Relaxed point defects in AgGaTeS (Cc)

Each is one defect in a periodic cell, named by the atoms that it adds and removes. Nearby atoms may have rearranged, and its site needn't be the most stable one. Unless it was free, the lattice is the bulk crystal's, which may come from another functional.

Si in place of one S atom (Ag12Ga12S11SiTe12, charge -2), relaxed in r2SCAN+rVV10:
48
Lattice="4.0274 8.545 -5.5661 -4.0274 8.545 5.5661 8.7504 -4.2725 5.5772" pbc="T T T"
Te 4.417 7.492 -4.253
Ga 2.524 11.913 -2.853
Ga 6.558 7.604 -2.766
S 2.195 5.283 -1.48
Te 6.61 5.374 -1.407
Te 2.316 9.712 -1.353
S 2.124 13.693 -1.32
S 6.461 9.31 -1.216
Ga 8.801 5.279 0.033
Ag 4.219 5.554 -0.001
Ga 4.493 9.417 -0.005
Ga 0.469 5.066 0.114
Ga 0.329 13.775 0.068
Te 0.35 7.437 1.349
Te 4.598 11.654 1.334
Si 0.389 3.131 1.39
Te 4.609 3.171 1.433
S 8.662 3.42 1.401
S 0.152 11.925 1.433
Te 8.866 7.4 1.498
S 4.34 7.632 1.458
Ag 10.79 3.135 2.749
Ga 6.817 3.319 2.803
Ag -2.014 7.186 2.786
Ag 6.438 7.241 2.79
Ga 2.467 7.596 2.82
Ag 2.256 11.488 2.802
Ga 6.749 11.831 2.783
Ga -1.675 11.935 2.831
Ag 6.519 -1.177 2.861
Ag 2.247 2.811 2.881
Te -1.644 9.678 4.112
S 6.546 13.693 4.114
Te 6.964 1.189 4.244
S 6.592 5.164 4.217
Te 2.602 5.362 4.176
Te 6.873 9.662 4.206
S 2.369 9.421 4.252
Ag 8.578 -2.907 5.45
Ga 4.757 5.242 5.625
Ag 0.208 5.611 5.553
Ag 8.667 5.58 5.584
Ga 0.486 9.524 5.599
Ag 4.475 9.864 5.581
Ag 4.595 1.254 5.651
S 4.612 3.399 7.027
Te 4.878 7.453 6.989
S 0.38 7.685 7.011

Si in place of one S atom (Ag12Ga12S11SiTe12), relaxed in r2SCAN+rVV10:
48
Lattice="4.0274 8.545 -5.5661 -4.0274 8.545 5.5661 8.7504 -4.2725 5.5772" pbc="T T T"
Te 4.393 7.404 -4.102
Ga 2.434 11.953 -2.761
Ga 6.601 7.589 -2.728
S 2.155 5.248 -1.521
Te 6.669 5.366 -1.385
Te 2.355 9.738 -1.298
S 2.122 13.761 -1.314
S 6.475 9.344 -1.229
Ga 0.319 5.083 -0.103
Ag 4.213 5.573 -0.079
Ag 0.165 1.225 0.027
Ga 0.285 13.768 0.039
Ga 8.834 5.28 0.073
Ga 4.55 9.473 0.056
Te 4.61 3.171 1.349
Te 0.309 7.362 1.297
S 8.644 3.403 1.406
S 4.354 7.616 1.421
Te 4.644 11.708 1.418
S 0.157 11.924 1.413
Si 0.373 3.314 1.464
Te 8.874 7.415 1.529
Ga 2.466 7.548 2.741
Ga -1.721 11.936 2.727
Ag 6.479 -1.286 2.836
Ag 2.269 2.789 2.836
Ag 10.707 3.17 2.814
Ga 6.794 3.336 2.778
Ag -2.011 7.252 2.782
Ag 6.408 7.257 2.818
Ag 2.25 11.482 2.806
Ga 6.81 11.932 2.868
Te 2.533 5.307 4.116
Te -1.604 9.7 4.092
Te 6.836 1.152 4.157
S 6.594 5.155 4.207
S 2.379 9.363 4.183
Te 6.859 9.696 4.194
S 6.709 13.768 4.31
Ga 4.735 5.196 5.57
Ag 0.198 5.592 5.591
Ag 8.668 5.564 5.581
Ga 0.554 9.488 5.58
Ag 4.458 9.864 5.56
Ag 4.555 1.271 5.703
Te 4.808 7.421 6.927
S 4.617 3.416 7.033
S 0.378 7.668 6.993

Si in place of one S atom (Ag12Ga12S11SiTe12, charge +2), loosely relaxed in r2SCAN+rVV10:
48
Lattice="4.0274 8.545 -5.5661 -4.0274 8.545 5.5661 8.7504 -4.2725 5.5772" pbc="T T T"
Te 4.366 7.448 -4.035
Ga 6.588 7.696 -2.66
Ga 2.78 11.84 -2.166
S 2.192 5.183 -1.484
S 6.349 9.559 -1.312
Te 6.722 5.544 -1.22
Te 2.307 9.525 -1.127
S 2.271 13.807 -1.122
Ga 0.278 5.24 -0.264
Ag 0.125 1.126 -0.11
Ga 8.985 5.27 0.026
Ag 4.232 5.445 0.029
Ga 0.358 13.764 0.146
Ga 4.573 9.418 0.176
Si -0.394 3.244 1.034
Te 9.694 7.517 1.35
S 8.613 3.442 1.354
Te 0.296 7.295 1.376
Te 4.339 3.142 1.525
S 4.373 7.546 1.471
Te 4.604 11.65 1.517
S 0.212 11.925 1.507
Ga 6.69 3.438 2.654
Ga 6.88 11.839 2.74
Ga -1.745 11.877 2.71
Ag 1.406 3.022 2.81
Ag 10.646 3.035 2.754
Ga 2.487 7.576 2.831
Ag 6.329 7.301 2.964
Ag 2.257 11.63 3.004
Te 6.836 1.195 3.929
Te 2.57 5.301 4.127
Te 7.043 9.641 4.125
Te -1.589 9.662 4.095
S 6.691 5.176 4.165
S 2.382 9.412 4.25
Ag 4.523 1.28 5.442
Ga 4.806 5.195 5.521
Ag 4.608 9.9 5.456
Ga 0.541 9.535 5.636
Ag 8.629 5.547 5.74
Ag 0.394 5.596 5.785
S 4.682 3.351 6.915
Te 4.845 7.435 6.856
S 0.342 7.726 7.055
Ag 2.494 7.205 8.294
Ag 6.683 2.91 8.395
S 2.711 5.129 9.705

Si in place of one S atom (Ag12Ga12S11SiTe12, charge -1, atomic moments summing to 0.5 μB), relaxed in r2SCAN+rVV10:
48
Lattice="4.0274 8.545 -5.5661 -4.0274 8.545 5.5661 8.7504 -4.2725 5.5772" pbc="T T T"
Te 4.409 7.445 -4.183
Ga 2.463 11.917 -2.81
Ga 6.578 7.59 -2.742
S 2.174 5.269 -1.499
Te 6.627 5.361 -1.4
Te 2.332 9.715 -1.326
S 2.125 13.72 -1.33
S 6.465 9.318 -1.217
Ga 0.384 5.09 -0.001
Ga 8.808 5.275 0.044
Ag 4.21 5.565 -0.029
Ga 4.518 9.446 0.028
Ga 0.308 13.776 0.037
Te 0.336 7.397 1.329
Si 0.381 3.238 1.439
Te 4.614 3.175 1.4
S 8.648 3.409 1.4
S 4.346 7.626 1.447
Te 4.62 11.688 1.372
S 0.153 11.937 1.416
Te 8.866 7.4 1.504
Ag 6.496 -1.224 2.837
Ag 10.752 3.144 2.764
Ga 6.81 3.332 2.799
Ag -2.009 7.218 2.781
Ag 6.427 7.248 2.81
Ga 2.465 7.567 2.789
Ag 2.249 11.478 2.797
Ga -1.697 11.94 2.777
Ga 6.78 11.894 2.825
Ag 2.271 2.785 2.865
Te -1.613 9.691 4.095
Te 6.89 1.169 4.204
S 6.602 5.161 4.222
Te 2.57 5.335 4.157
S 2.37 9.394 4.218
Te 6.863 9.687 4.195
S 6.633 13.738 4.218
Ag 8.789 -2.981 5.516
Ga 4.746 5.217 5.595
Ag 0.196 5.606 5.569
Ag 8.679 5.568 5.6
Ga 0.522 9.513 5.597
Ag 4.461 9.86 5.569
Ag 4.566 1.264 5.684
S 4.616 3.409 7.031
Te 4.844 7.433 6.956
S 0.373 7.678 7.001

Si in place of one S atom (Ag12Ga12S11SiTe12, charge +1, atomic moments summing to 0.6 μB), loosely relaxed in r2SCAN+rVV10:
48
Lattice="4.0274 8.545 -5.5661 -4.0274 8.545 5.5661 8.7504 -4.2725 5.5772" pbc="T T T"
Te 4.359 7.415 -4.043
Ga 6.575 7.679 -2.685
Ga 2.832 11.861 -2.202
S 2.143 5.215 -1.464
S 6.352 9.53 -1.308
Te 6.726 5.551 -1.214
Te 2.303 9.578 -1.141
S 2.277 13.793 -1.12
Ga 0.24 5.233 -0.185
Ag 0.133 1.127 -0.058
Ga 8.998 5.282 0.028
Ag 4.206 5.472 -0.011
Ga 4.553 9.411 0.158
Ga 0.368 13.748 0.151
Si -0.396 3.232 1.031
S 8.614 3.44 1.337
Te 9.673 7.516 1.343
Te 0.294 7.333 1.386
Te 4.349 3.157 1.483
S 4.364 7.553 1.473
Te 4.604 11.64 1.514
S 0.204 11.921 1.522
Ga 6.693 3.429 2.644
Ga 6.874 11.837 2.745
Ag 1.458 2.982 2.787
Ag 10.631 3.075 2.767
Ga 2.474 7.578 2.835
Ga -1.729 11.89 2.777
Ag 6.327 7.307 2.96
Ag 2.255 11.65 3.011
Te 6.848 1.208 3.927
Te 2.582 5.308 4.134
Te -1.595 9.633 4.081
Te 7.052 9.637 4.125
S 6.683 5.177 4.151
S 2.387 9.418 4.25
Ag 4.534 1.276 5.426
Ga 4.812 5.195 5.528
Ag 4.615 9.879 5.462
Ga 0.529 9.536 5.618
Ag 8.616 5.568 5.73
Ag 0.4 5.594 5.79
S 4.675 3.344 6.912
Te 4.869 7.425 6.881
S 0.347 7.734 7.056
Ag 2.5 7.198 8.295
Ag 6.673 2.857 8.375
S 2.724 5.118 9.705

Cr in place of one Ga atom (Ag12CrGa11S12Te12, charge +3, atomic moments summing to 3.3 μB), loosely relaxed in r2SCAN+rVV10:
48
Lattice="4.0274 8.545 -5.5661 -4.0274 8.545 5.5661 8.7504 -4.2725 5.5772" pbc="T T T"
Te 4.358 7.449 -4.134
Ga 6.585 7.599 -2.762
Cr 2.418 11.921 -2.71
Te 6.651 5.377 -1.356
S 6.451 9.422 -1.352
Te 2.362 9.672 -1.425
S 2.172 5.146 -1.343
S 2.099 13.695 -1.34
Ga 8.857 5.225 0.047
Ga 0.288 5.263 -0.032
Ag 4.265 5.558 0.021
Ga 4.572 9.49 -0.001
Ag -0.011 1.327 0.088
Ga 0.25 13.771 0.068
Te 4.587 3.162 1.385
S 0.124 3.439 1.433
S 8.663 3.376 1.425
Te 0.371 7.462 1.358
S 4.408 7.662 1.406
Te 4.617 11.719 1.386
S 0.146 11.915 1.446
Te 8.977 7.419 1.476
Ag 6.486 -1.322 2.797
Ag 10.711 2.941 2.837
Ag 2.208 2.956 2.802
Ga 6.809 3.33 2.801
Ag -1.966 7.223 2.808
Ag 6.514 7.272 2.761
Ga 2.555 7.605 2.793
Ag 2.252 11.513 2.802
Ga -1.717 11.866 2.798
Ga 6.82 11.889 2.822
Te 6.832 1.107 4.159
S 6.644 5.175 4.174
Te 2.604 5.366 4.17
S 2.375 9.426 4.218
Te -1.72 9.642 4.186
Te 6.833 9.643 4.191
S 6.682 13.718 4.234
Ag 4.476 1.277 5.63
Ga 4.819 5.185 5.586
Ag 0.191 5.554 5.551
Ag 8.714 5.575 5.583
Ga 0.497 9.467 5.566
Ag 4.458 9.84 5.585
Te 4.834 7.433 6.939
S 4.652 3.378 7.025
S 0.375 7.636 6.976

Cr in place of one Ga atom (Ag12CrGa11S12Te12, charge +1, atomic moments summing to 1.9 μB), loosely relaxed in r2SCAN+rVV10:
48
Lattice="4.0274 8.545 -5.5661 -4.0274 8.545 5.5661 8.7504 -4.2725 5.5772" pbc="T T T"
Te 4.376 7.45 -4.139
Ga 6.589 7.598 -2.743
Cr 2.424 11.919 -2.729
S 2.17 5.145 -1.373
Te 6.639 5.404 -1.353
Te 2.38 9.676 -1.416
S 6.435 9.429 -1.335
S 2.104 13.679 -1.341
Ag 0.014 1.335 0.03
Ga 8.833 5.209 0.031
Ga 0.302 5.254 -0.046
Ag 4.242 5.568 0.016
Ga 4.583 9.498 0.042
Ga 0.253 13.772 0.067
Te 4.581 3.147 1.389
S 0.133 3.432 1.416
S 8.64 3.388 1.44
Te 0.38 7.433 1.377
S 4.4 7.657 1.421
Te 4.609 11.703 1.414
S 0.14 11.91 1.424
Te 8.979 7.406 1.466
Ag 6.47 -1.328 2.792
Ag 2.196 2.951 2.802
Ag 10.713 2.961 2.81
Ga 6.771 3.329 2.802
Ag -1.986 7.217 2.808
Ag 6.511 7.284 2.777
Ga 2.564 7.605 2.822
Ag 2.219 11.529 2.816
Ga -1.726 11.846 2.786
Ga 6.823 11.888 2.802
Te 6.844 1.109 4.164
S 6.646 5.173 4.183
Te 2.6 5.386 4.173
S 2.378 9.437 4.218
Te -1.664 9.643 4.178
Te 6.856 9.676 4.184
S 6.666 13.704 4.235
Ag 4.478 1.269 5.612
Ga 4.802 5.217 5.582
Ag 8.732 5.539 5.589
Ag 0.194 5.551 5.569
Ga 0.531 9.476 5.596
Ag 4.474 9.845 5.587
S 4.654 3.384 6.997
Te 4.835 7.423 6.958
S 0.361 7.635 6.982

Cr in place of one Ga atom (Ag12CrGa11S12Te12, charge -1, atomic moments summing to 3.3 μB), loosely relaxed in r2SCAN+rVV10:
48
Lattice="4.0274 8.545 -5.5661 -4.0274 8.545 5.5661 8.7504 -4.2725 5.5772" pbc="T T T"
Te 4.337 7.473 -4.087
Cr 2.605 12.165 -2.793
Ag 1.931 7.433 -2.667
Ga 6.566 7.62 -2.74
S 2.185 5.202 -1.45
Te 6.635 5.386 -1.41
Te 2.43 9.815 -1.379
S 6.396 9.427 -1.327
S 2.036 13.734 -1.181
Ga 0.364 5.163 -0.056
Ag 4.247 5.544 -0.016
Ga 4.51 9.416 0.041
Ag 0.037 9.792 -0.017
Ga 8.801 5.305 0.063
Ga 0.208 13.816 0.138
S 0.279 3.29 1.21
Te 4.599 3.147 1.406
S 8.64 3.416 1.423
Te 0.369 7.363 1.363
Te 4.64 11.66 1.388
S 0.108 11.909 1.432
Te 8.964 7.441 1.474
S 4.41 7.596 1.469
Ag 6.491 -1.268 2.817
Ag 2.186 2.964 2.808
Ga 6.805 3.329 2.809
Ag -2 7.094 2.796
Ag 6.555 7.235 2.781
Ga 2.542 7.561 2.816
Ag 2.235 11.498 2.764
Ga -1.724 11.86 2.8
Ga 6.794 11.864 2.823
Te -1.616 9.608 4.095
Te 6.857 1.14 4.202
S 6.634 5.149 4.231
Te 2.573 5.371 4.223
S 2.376 9.414 4.206
Te 6.834 9.663 4.203
S 6.604 13.707 4.198
Ag 8.754 -3.091 5.446
Ag 4.446 1.232 5.631
Ga 4.785 5.188 5.614
Ag 0.152 5.575 5.611
Ga 0.522 9.491 5.584
Ag 4.455 9.876 5.58
S 4.639 3.367 7.023
Te 4.837 7.421 6.955
S 0.364 7.675 7.006

Cr in place of one Ga atom (Ag12CrGa11S12Te12, charge -3, atomic moments summing to 3.2 μB), loosely relaxed in r2SCAN+rVV10:
48
Lattice="4.0274 8.545 -5.5661 -4.0274 8.545 5.5661 8.7504 -4.2725 5.5772" pbc="T T T"
Te 4.305 7.555 -4.13
Cr 2.642 12.117 -2.759
Ga 6.495 7.556 -2.704
S 2.17 5.238 -1.526
Te 6.578 5.23 -1.494
Te 2.376 9.768 -1.369
S 6.37 9.389 -1.308
S 2.171 13.831 -1.157
Ga 0.404 5.198 -0.051
Ag 4.218 5.488 -0.091
Ga 8.706 5.254 0.029
Ga 4.485 9.371 0.02
Ag 0.078 9.779 0.114
Ga 0.32 13.891 0.076
S 0.297 3.315 1.126
Te 4.637 11.668 1.28
S 8.571 3.374 1.402
Te 0.383 7.322 1.444
S 4.541 7.52 1.374
S 0.08 11.989 1.388
Te 9.009 7.349 1.466
Te 4.48 3.348 1.643
Ag 2.203 11.351 2.615
Ga 2.669 7.517 2.72
Ag 10.647 3.163 2.838
Ga 6.76 3.385 2.846
Ag 6.608 7.183 2.787
Ga 6.744 11.814 2.782
Ga -1.732 11.853 2.794
Ag 6.482 -1.304 2.896
Ag 1.984 2.969 2.924
S 2.472 9.337 4.063
Te -1.52 9.666 4.132
Te 6.88 1.168 4.212
Te 6.881 9.635 4.187
S 6.549 13.623 4.191
S 6.68 5.168 4.336
Te 2.541 5.405 4.277
Ag 8.738 -3.017 5.322
Ag 4.449 9.845 5.52
Ag 4.461 1.146 5.628
Ga 4.767 5.188 5.624
Ag 0.2 5.763 5.73
Ga 0.705 9.635 5.705
S 4.609 3.335 6.998
Te 4.8 7.421 6.969
S 0.328 7.774 7.185
Ag 6.677 2.913 8.406

Cr in place of one Ga atom (Ag12CrGa11S12Te12, charge -2, atomic moments summing to 3.9 μB), loosely relaxed in r2SCAN+rVV10:
48
Lattice="4.0274 8.545 -5.5661 -4.0274 8.545 5.5661 8.7504 -4.2725 5.5772" pbc="T T T"
Te 4.323 7.535 -4.136
Ga 6.526 7.642 -2.762
Cr 2.537 12.117 -2.776
S 2.219 5.222 -1.463
Te 6.597 5.37 -1.482
Te 2.371 9.749 -1.385
S 6.379 9.42 -1.317
S 2.174 13.82 -1.179
Ga 0.426 5.183 -0.016
Ga 8.739 5.279 0.028
Ag 4.272 5.555 -0.003
Ga 4.459 9.386 0.008
Ag 0.026 9.789 0.03
Ga 0.329 13.864 0.079
S 0.274 3.34 1.227
Te 4.598 3.171 1.436
S 8.62 3.378 1.388
Te 0.349 7.371 1.416
Te 4.614 11.641 1.355
S 0.12 11.949 1.396
Te 8.931 7.364 1.461
S 4.393 7.597 1.489
Ag 2.218 11.451 2.734
Ag 2.154 2.95 2.807
Ga 6.817 3.312 2.814
Ag 6.54 7.205 2.762
Ga 2.523 7.564 2.831
Ga 6.757 11.825 2.801
Ga -1.679 11.88 2.805
Ag 6.528 -1.259 2.877
Ag 10.674 3.128 2.868
Te -1.607 9.638 4.109
Te 6.893 1.155 4.247
S 6.647 5.137 4.242
Te 2.578 5.368 4.229
S 2.389 9.417 4.228
Te 6.892 9.636 4.189
S 6.571 13.664 4.18
Ag 8.71 -2.987 5.422
Ag 4.45 1.159 5.64
Ga 4.79 5.175 5.604
Ga 0.528 9.523 5.601
Ag 4.508 9.818 5.566
Ag 0.228 5.639 5.707
S 4.603 3.342 6.994
Te 4.859 7.394 6.977
S 0.387 7.746 7.071
Ag 6.664 2.867 8.358

Cr in place of one Ga atom (Ag12CrGa11S12Te12, atomic moments summing to 2.6 μB), loosely relaxed in r2SCAN+rVV10:
48
Lattice="4.0274 8.545 -5.5661 -4.0274 8.545 5.5661 8.7504 -4.2725 5.5772" pbc="T T T"
Te 4.367 7.463 -4.113
Cr 2.495 12.055 -2.805
Ag 1.968 7.331 -2.717
Ga 6.587 7.602 -2.742
S 2.194 5.173 -1.416
Te 6.657 5.4 -1.365
Te 2.377 9.782 -1.423
S 6.448 9.415 -1.313
S 2.027 13.685 -1.273
Ga 0.363 5.203 -0.038
Ag 4.258 5.558 0.007
Ga 4.546 9.501 0.004
Ga 8.84 5.238 0.059
Ga 0.211 13.799 0.111
S 0.263 3.36 1.322
Te 4.614 3.136 1.388
S 8.649 3.389 1.444
Te 0.372 7.411 1.351
S 4.376 7.661 1.406
Te 4.618 11.701 1.398
S 0.123 11.913 1.433
Te 8.94 7.389 1.51
Ag 6.476 -1.299 2.8
Ag 2.25 2.943 2.835
Ga 6.797 3.316 2.818
Ag -1.972 7.152 2.809
Ag 6.467 7.256 2.775
Ga 2.542 7.598 2.805
Ag 2.225 11.527 2.8
Ga -1.724 11.848 2.795
Ga 6.807 11.874 2.813
Te -1.651 9.62 4.139
Te 6.872 1.11 4.193
S 6.619 5.158 4.207
Te 2.582 5.393 4.193
S 2.37 9.43 4.206
Te 6.827 9.676 4.2
S 6.642 13.707 4.216
Ag 8.746 -3.005 5.546
Ga 4.781 5.197 5.606
Ag 0.147 5.559 5.552
Ag 8.741 5.553 5.563
Ga 0.52 9.473 5.584
Ag 4.446 9.855 5.588
Ag 4.503 1.226 5.654
S 4.646 3.371 7.018
Te 4.837 7.418 6.958
S 0.363 7.641 6.983

Cr in place of one Ga atom (Ag12CrGa11S12Te12, charge +2, atomic moments summing to 1.2 μB), loosely relaxed in r2SCAN+rVV10:
48
Lattice="4.0274 8.545 -5.5661 -4.0274 8.545 5.5661 8.7504 -4.2725 5.5772" pbc="T T T"
Te 4.372 7.458 -4.134
Ga 6.589 7.595 -2.746
Cr 2.415 11.908 -2.715
S 2.179 5.13 -1.369
Te 2.382 9.656 -1.432
Te 6.634 5.4 -1.345
S 6.438 9.427 -1.334
S 2.094 13.666 -1.341
Ga 8.835 5.206 0.027
Ga 0.314 5.252 -0.04
Ag 4.236 5.581 0.03
Ga 4.585 9.498 0.038
Ag 0.007 1.359 0.063
Ga 0.244 13.778 0.078
Te 4.584 3.145 1.367
Te 0.371 7.448 1.367
S 4.407 7.668 1.428
Te 4.602 11.716 1.415
S 0.141 11.9 1.421
S 0.129 3.447 1.452
S 8.638 3.401 1.456
Te 8.985 7.428 1.455
Ag 6.476 -1.348 2.766
Ag 2.224 2.948 2.801
Ag 10.713 2.929 2.8
Ga 6.758 3.328 2.802
Ag -1.973 7.217 2.823
Ag 6.529 7.292 2.782
Ga 2.559 7.611 2.813
Ag 2.214 11.539 2.827
Ga -1.724 11.829 2.791
Ga 6.831 11.898 2.796
Te 6.853 1.087 4.16
S 6.637 5.173 4.178
Te 2.6 5.383 4.17
S 2.381 9.439 4.213
Te -1.685 9.631 4.193
Te 6.839 9.681 4.195
S 6.677 13.709 4.24
Ag 0.189 5.534 5.541
Ag 4.495 1.282 5.593
Ga 4.8 5.219 5.582
Ag 8.731 5.548 5.569
Ga 0.525 9.462 5.587
Ag 4.458 9.859 5.604
Te 4.836 7.438 6.947
S 4.664 3.389 6.998
S 0.36 7.618 6.973

V in place of one Ga atom (Ag12Ga11S12Te12V, charge +2), loosely relaxed in r2SCAN+rVV10:
48
Lattice="4.0274 8.545 -5.5661 -4.0274 8.545 5.5661 8.7504 -4.2725 5.5772" pbc="T T T"
Te 4.381 7.452 -4.134
Ga 6.603 7.577 -2.749
V 2.387 11.865 -2.727
S 2.184 5.133 -1.357
Te 2.398 9.666 -1.439
S 2.069 13.618 -1.398
Te 6.64 5.39 -1.349
S 6.449 9.414 -1.341
Ga 0.307 5.314 -0.062
Ga 8.825 5.157 0.009
Ag 4.251 5.568 0.033
Ag -0.001 1.372 0.089
Ga 4.627 9.491 0.06
Ga 0.218 13.781 0.095
Te 4.581 3.13 1.374
Te 0.381 7.461 1.385
S 4.412 7.659 1.424
Te 4.59 11.714 1.41
S 0.134 11.909 1.426
S 8.641 3.39 1.467
S 0.112 3.49 1.492
Te 9.015 7.421 1.47
Ag 6.463 -1.351 2.755
Ag 2.221 2.947 2.819
Ag 10.714 2.918 2.794
Ga 6.747 3.32 2.807
Ag -1.972 7.23 2.817
Ag 6.512 7.305 2.809
Ga 2.569 7.61 2.826
Ag 2.205 11.513 2.816
Ga -1.737 11.834 2.792
Ga 6.825 11.919 2.79
Te 6.845 1.079 4.155
S 6.649 5.175 4.171
Te 2.61 5.388 4.166
S 2.384 9.439 4.223
Te -1.694 9.649 4.204
Te 6.859 9.699 4.172
S 6.673 13.718 4.253
Ag 0.189 5.537 5.512
Ag 4.491 1.315 5.585
Ga 4.807 5.228 5.58
Ag 8.726 5.562 5.571
Ga 0.525 9.46 5.586
Ag 4.478 9.854 5.593
Te 4.837 7.435 6.95
S 4.664 3.4 7.004
S 0.354 7.609 6.956

V in place of one Ga atom (Ag12Ga11S12Te12V, atomic moments summing to 1.8 μB), loosely relaxed in r2SCAN+rVV10:
48
Lattice="4.0274 8.545 -5.5661 -4.0274 8.545 5.5661 8.7504 -4.2725 5.5772" pbc="T T T"
Te 4.373 7.461 -4.144
Ga 6.575 7.608 -2.745
V 2.411 11.934 -2.73
S 2.184 5.156 -1.389
Te 6.629 5.384 -1.404
Te 2.412 9.638 -1.418
S 6.426 9.421 -1.324
S 2.125 13.73 -1.299
Ag -0.018 1.35 0.029
Ga 8.806 5.236 0.024
Ga 0.329 5.253 -0.042
Ag 4.26 5.565 0.009
Ga 4.557 9.459 0.041
Ag 0.024 9.83 -0.016
Ga 0.27 13.799 0.065
Te 4.595 3.148 1.397
S 8.631 3.394 1.418
S 0.178 3.451 1.398
Te 0.372 7.437 1.377
Te 8.907 7.396 1.442
S 4.398 7.636 1.444
Te 4.621 11.676 1.406
S 0.132 11.923 1.413
Ag 6.483 -1.315 2.803
Ag 2.21 2.942 2.81
Ag 10.699 2.961 2.795
Ga 6.791 3.331 2.806
Ag -1.995 7.224 2.803
Ag 6.497 7.261 2.799
Ga 2.549 7.591 2.821
Ag 2.217 11.499 2.784
Ga -1.717 11.853 2.787
Ga 6.813 11.876 2.814
Te 6.86 1.121 4.172
S 6.647 5.16 4.21
Te 2.602 5.38 4.186
S 2.37 9.426 4.218
Te -1.672 9.654 4.177
Te 6.858 9.673 4.194
S 6.648 13.702 4.227
Ag 4.486 1.257 5.618
Ga 4.799 5.207 5.594
Ag 0.215 5.555 5.603
Ga 0.52 9.483 5.595
Ag 4.468 9.848 5.577
S 4.643 3.38 7.004
Te 4.841 7.421 6.957
S 0.366 7.656 6.999

V in place of one Ga atom (Ag12Ga11S12Te12V, charge -2, atomic moments summing to 3.1 μB), loosely relaxed in r2SCAN+rVV10:
48
Lattice="4.0274 8.545 -5.5661 -4.0274 8.545 5.5661 8.7504 -4.2725 5.5772" pbc="T T T"
Te 4.378 7.494 -4.183
V 2.516 12.041 -2.986
Ga 6.56 7.612 -2.765
Ag 1.988 7.443 -2.731
S 2.222 5.247 -1.489
Te 6.606 5.355 -1.465
Te 2.375 9.806 -1.426
S 6.408 9.39 -1.324
S 2.075 13.662 -1.31
Ga 0.426 5.25 -0.044
Ga 8.741 5.28 0.038
Ag 4.253 5.544 -0.022
Ga 4.469 9.376 -0.002
Ag 0.026 9.81 -0.011
Ga 0.29 13.806 0.061
S 0.441 3.423 1.283
Te 4.632 11.647 1.339
Te 4.652 3.16 1.404
S 8.653 3.386 1.4
Te 0.364 7.423 1.405
Te 8.832 7.413 1.435
S 0.126 11.918 1.419
S 4.399 7.571 1.476
Ag 2.251 11.438 2.735
Ga 6.845 3.296 2.822
Ag -2.003 7.155 2.845
Ag 6.489 7.188 2.821
Ga 2.544 7.535 2.829
Ga 6.756 11.844 2.826
Ga -1.688 11.874 2.81
Ag 6.529 -1.266 2.865
Ag 2.324 2.97 2.907
S 2.356 9.39 4.221
Te 6.84 9.642 4.207
Te -1.671 9.652 4.161
S 6.583 13.686 4.219
Te 6.874 1.132 4.262
S 6.626 5.112 4.253
Te 2.54 5.385 4.298
Ag 8.654 -2.9 5.558
Ag 4.443 1.275 5.644
Ga 4.779 5.181 5.637
Ag 0.063 5.601 5.629
Ga 0.502 9.483 5.606
Ag 4.446 9.842 5.574
Te 4.858 7.423 6.977
S 0.394 7.666 7.035
S 4.628 3.373 7.063

V in place of one Ga atom (Ag12Ga11S12Te12V, charge -4, atomic moments summing to 3.1 μB), relaxed in r2SCAN+rVV10:
48
Lattice="4.0274 8.545 -5.5661 -4.0274 8.545 5.5661 8.7504 -4.2725 5.5772" pbc="T T T"
Te 4.449 7.464 -4.251
Ga 6.68 7.576 -2.857
Ag 2.016 7.786 -2.742
S 2.258 5.307 -1.547
Te 6.641 5.298 -1.534
S 6.288 9.339 -1.529
Te 2.421 10.253 -1.52
S 10.647 5.24 -1.291
Ga 4.119 8.18 -0.886
Ga 0.294 13.825 -0.096
Ga 0.577 5.216 0.004
Ga 8.738 5.299 0.043
Ag 4.365 5.666 0.089
Te 4.709 11.44 1.207
S 0.134 11.961 1.332
Te 4.792 3.191 1.388
S 8.688 3.443 1.415
S 0.566 3.451 1.418
Te 0.519 7.463 1.373
Te 8.543 7.41 1.498
S 4.493 7.662 1.745
Ag 2.335 11.442 2.582
Ag -1.942 7.33 2.715
Ga -1.66 11.948 2.761
Ga 6.588 11.961 2.841
Ag 2.558 2.999 2.927
Ga 2.642 7.531 2.924
Ag 6.48 -1.056 3.022
Ga 6.933 2.995 3.026
Ag 6.399 6.945 3.153
S -1.942 5.251 4.082
Te -1.637 9.725 4.143
Te 6.823 9.667 4.148
S 2.378 9.452 4.221
Te 2.496 5.376 4.372
S 6.589 4.897 4.483
Te 6.793 0.921 4.929
Ag 8.866 5.562 5.413
Ag 8.702 -2.827 5.63
Ga 0.549 9.535 5.606
Ag 4.466 9.894 5.608
Ga 4.707 5.198 5.727
Ag -0.02 5.352 5.735
Ag 3.926 1.326 5.807
S 0.483 7.631 6.921
S 4.543 3.404 7.144
Te 4.807 7.474 7.063
V 7.073 -0.551 7.78

V in place of one Ga atom (Ag12Ga11S12Te12V, charge -3, atomic moments summing to 2.4 μB), relaxed in r2SCAN+rVV10:
48
Lattice="4.0274 8.545 -5.5661 -4.0274 8.545 5.5661 8.7504 -4.2725 5.5772" pbc="T T T"
Te 4.372 7.458 -4.297
V 2.563 11.903 -3.056
Ga 6.433 7.707 -2.784
S 1.962 13.629 -1.635
S 2.177 5.196 -1.526
Te 6.57 5.38 -1.503
Te 2.375 9.741 -1.455
S 6.425 9.402 -1.226
Ga 0.422 5.258 -0.064
Ag 4.222 5.598 -0.075
Ga 8.666 5.293 0.043
Ga 4.461 9.452 0.033
Ga 1.659 13.587 0.813
Te 4.619 3.168 1.345
S 0.521 3.428 1.259
Te 0.37 7.476 1.293
S 8.602 3.376 1.382
Te 4.629 11.68 1.37
Te 8.815 7.36 1.549
S 4.385 7.606 1.455
S 0.052 11.764 1.457
Ag 10.773 3.096 2.736
Ag 6.444 -1.294 2.824
Ga 6.794 3.34 2.788
Ag -1.957 7.264 2.799
Ga 2.505 7.549 2.774
Ag 2.218 11.36 2.765
Ga -1.725 11.768 2.807
Ag 2.373 2.922 2.941
Ga 6.74 11.721 2.911
Ag 6.426 7.558 2.98
Te 6.868 1.148 4.219
S 6.511 5.19 4.158
Te 2.517 5.389 4.234
S 2.326 9.335 4.242
S 6.483 13.684 4.195
Te -1.81 9.614 4.271
Te 7.074 9.76 4.475
Ag 0.027 5.635 5.428
Ag 8.661 5.613 5.405
Ag 4.523 9.833 5.393
Ga 4.731 5.198 5.648
Ga 0.441 9.465 5.579
Ag 8.418 -2.884 5.714
Ag 4.517 1.226 5.745
Te 4.796 7.435 6.976
S 0.322 7.699 7.023
S 4.597 3.398 7.052
